Relaxed surfaces of MgTe2K2 (Ibam)

Miller indices refer to the conventional cell with roughly a = 7.5 Å, b = 13.9 Å, c = 7.0 Å. A slab's termination, or an adsorbate's site, needn't be the most stable one. Unless it was free, the lattice is the bulk crystal's, which may come from another functional.

A (010) slab (8 K, 4 Mg and 8 Te atoms), relaxed in r2SCAN+rVV10:
20
Lattice="6.9736 0 0 0 7.5072 0 0 0 26.6696" pbc="T T F"
K 3.487 1.33 7.833
K 0 6.177 7.833
Te 0 2.207 8.237
Te 3.487 5.3 8.237
Mg 1.743 3.754 9.802
Mg 5.23 3.754 9.802
Te 3.487 2.215 11.359
Te 0 5.292 11.359
K 0 1.278 11.829
K 3.487 6.229 11.829
K 3.487 2.475 14.841
K 0 5.032 14.841
Te 0 1.539 15.311
Te 3.487 5.969 15.311
Mg 1.743 0 16.867
Mg 5.23 0 16.867
Te 3.487 1.546 18.432
Te 0 5.961 18.432
K 0 2.424 18.836
K 3.487 5.084 18.836

A (130) slab (12 K, 6 Mg and 12 Te atoms), relaxed in r2SCAN+rVV10:
30
Lattice="6.9736 0 0 3.4868 13.2877 0 0 0 29.5955" pbc="T T F"
K 6.974 5.943 7.904
Te 3.487 6.073 8.727
Te 6.974 8.612 10.363
K 3.487 9.494 10.394
Mg 1.75 6.46 10.887
Mg 5.223 6.46 10.887
K 3.487 3.319 11.157
Te 6.974 4.315 11.19
K 6.974 11.659 11.944
Te 3.487 12.176 12.656
Te 3.487 6.916 13.033
K 6.974 7.463 13.901
Te 3.487 1.506 14.147
K 6.974 2.594 14.2
Mg 5.183 12.724 14.798
Mg 8.764 12.724 14.798
K 3.487 9.566 15.395
Te 6.974 10.654 15.449
K 3.487 4.697 15.694
Te 6.974 5.245 16.562
Te 3.487 13.272 16.94
K 3.487 0.502 17.651
Te 3.487 7.845 18.405
K 6.974 8.841 18.439
Mg 1.736 5.7 18.709
Mg 5.237 5.7 18.709
K 6.974 2.666 19.202
Te 3.487 3.548 19.233
Te 6.974 6.088 20.868
K 3.487 6.217 21.691

A (110) slab (8 K, 4 Mg and 8 Te atoms), relaxed in r2SCAN+rVV10:
20
Lattice="6.9736 0 0 3.4868 7.9904 0 0 0 28.4626" pbc="T T F"
K 6.974 0.605 7.995
Te 3.487 0.614 8.83
K 6.974 5.091 9.785
Te 3.487 5.939 10.288
Mg 1.77 0.006 10.956
Mg 5.204 0.006 10.956
Te 6.974 2.114 11.522
K 3.487 2.981 12.056
Te 6.974 7.369 13.065
K 3.487 7.366 14.056
K 6.974 4.151 14.406
Te 3.487 4.148 15.397
K 3.487 0.546 16.406
Te 6.974 1.413 16.941
Mg 1.77 3.52 17.507
Mg 5.204 3.52 17.507
Te 6.974 5.578 18.174
K 3.487 6.426 18.678
Te 3.487 2.913 19.633
K 6.974 2.922 20.468

A (100) slab (12 K, 6 Mg and 12 Te atoms), relaxed in r2SCAN+rVV10:
30
Lattice="6.9736 0 0 0 14.1078 0 0 0 28.0175" pbc="T T F"
K 0 5.123 7.951
K 3.487 8.985 7.951
Te 3.487 5.522 8.698
Te 0 8.586 8.698
Mg 1.743 7.054 10.28
Mg 5.23 7.054 10.28
K 0 2.028 11.667
K 3.487 12.08 11.667
Te 0 5.485 11.805
Te 3.487 8.623 11.805
Te 3.487 1.519 12.433
Te 0 12.589 12.433
K 3.487 4.96 12.672
K 0 9.148 12.672
Mg 1.743 0 14.009
Mg 5.23 0 14.009
K 0 4.96 15.345
K 3.487 9.148 15.345
Te 0 1.519 15.585
Te 3.487 12.589 15.585
Te 3.487 5.485 16.213
Te 0 8.623 16.213
K 3.487 2.028 16.35
K 0 12.08 16.35
Mg 1.743 7.054 17.737
Mg 5.23 7.054 17.737
Te 0 5.522 19.319
Te 3.487 8.586 19.319
K 3.487 5.123 20.067
K 0 8.985 20.067

A (010) slab (12 K, 6 Mg and 12 Te atoms), relaxed in r2SCAN+rVV10 with the first 10 atoms held:
30
Lattice="6.9736 0 0 0 7.5072 0 0 0 33.7235" pbc="T T F"
K 3.487 2.475 14.834
K 0 5.032 14.834
Te 0 1.541 15.311
Te 3.487 5.966 15.311
Mg 1.743 0 16.862
Mg 5.23 0 16.862
Te 3.487 1.541 18.412
Te 0 5.966 18.412
K 0 2.475 18.89
K 3.487 5.032 18.89
K 3.487 1.33 7.833
K 0 6.177 7.833
Te 0 2.207 8.237
Te 3.487 5.3 8.237
Mg 1.743 3.754 9.802
Mg 5.23 3.754 9.802
Te 3.487 2.215 11.359
Te 0 5.292 11.359
K 0 1.278 11.829
K 3.487 6.229 11.829
K 3.487 1.278 21.895
K 0 6.229 21.895
Te 0 2.215 22.365
Te 3.487 5.292 22.365
Mg 1.743 3.754 23.921
Mg 5.23 3.754 23.921
Te 3.487 2.207 25.486
Te 0 5.3 25.486
K 0 1.33 25.89
K 3.487 6.177 25.89
